Relaxed structures: CF on HfSSe

In the stack, the two sheets are strained by up to about 3% to share a cell.

The stack (C38F38Hf9S9Se9), relaxed in r2SCAN+rVV10:
103
Lattice="11.1471 0 0 -5.5736 9.6537 0 0 0 23.3231" pbc="T T F"
S 0 2.145 7.012
S 3.716 2.145 7.012
S 7.431 2.145 7.012
S -1.858 5.363 7.011
S 1.858 5.363 7.011
S 5.573 5.363 7.011
S -3.716 8.581 7.011
S 0 8.581 7.011
S 3.716 8.581 7.012
Hf 0 0 8.386
Hf 3.716 0 8.386
Hf 7.431 0 8.386
Hf -1.858 3.218 8.386
Hf 1.858 3.218 8.386
Hf 5.574 3.218 8.386
Hf -3.716 6.436 8.386
Hf 0 6.436 8.386
Hf 3.716 6.436 8.386
Se 1.859 1.072 9.982
Se 5.574 1.072 9.982
Se 9.289 1.073 9.983
Se -0.001 4.291 9.981
Se 3.715 4.291 9.983
Se 7.432 4.292 9.981
Se -1.857 7.508 9.979
Se 1.857 7.507 9.981
Se 5.575 7.509 9.982
F 9.991 0 13.085
F 3.244 0.508 13.084
F 7.643 1.017 13.084
F 0.896 1.525 13.086
F 5.297 2.035 13.086
F -1.45 2.542 13.084
F 2.949 3.048 13.084
F 7.35 3.556 13.087
F 0.605 4.065 13.088
F 5.004 4.573 13.085
F -1.744 5.082 13.083
F 2.657 5.59 13.084
F 7.057 6.098 13.084
F 0.31 6.606 13.083
F 4.709 7.113 13.086
F -2.037 7.622 13.089
F 2.364 8.132 13.087
F -4.383 8.638 13.084
F 0.017 9.145 13.084
C 9.991 0 14.463
C 3.244 0.509 14.462
C 7.643 1.017 14.462
C 0.896 1.525 14.463
C 5.297 2.034 14.464
C -1.45 2.542 14.462
C 2.95 3.049 14.462
C 7.35 3.557 14.465
C 0.604 4.065 14.465
C 5.004 4.574 14.463
C -1.744 5.082 14.462
C 2.657 5.59 14.462
C 7.057 6.098 14.462
C 0.31 6.606 14.462
C 4.71 7.114 14.464
C -2.037 7.622 14.466
C 2.364 8.131 14.464
C -4.383 8.638 14.462
C 0.017 9.146 14.462
C 0.31 0.17 14.947
C 4.71 0.678 14.947
C 9.11 1.186 14.946
C 2.363 1.694 14.947
C 6.763 2.202 14.948
C 0.017 2.711 14.948
C 4.417 3.219 14.947
C 8.817 3.727 14.947
C 2.07 4.235 14.947
C 6.47 4.743 14.947
C -0.277 5.251 14.947
C 4.123 5.759 14.947
C -2.624 6.267 14.947
C 1.777 6.775 14.947
C 6.177 7.283 14.947
C -0.57 7.791 14.947
C 3.83 8.299 14.948
C -2.917 8.808 14.948
C 1.483 9.315 14.947
F 0.31 0.17 16.324
F 4.71 0.678 16.323
F 9.11 1.186 16.323
F 2.363 1.694 16.324
F 6.764 2.202 16.324
F 0.017 2.71 16.324
F 4.417 3.219 16.324
F 8.817 3.727 16.324
F 2.07 4.234 16.324
F 6.47 4.743 16.324
F -0.277 5.252 16.324
F 4.123 5.759 16.324
F -2.625 6.266 16.324
F 1.777 6.775 16.324
F 6.178 7.283 16.323
F -0.569 7.791 16.324
F 3.83 8.3 16.325
F -2.917 8.808 16.324
F 1.483 9.315 16.324
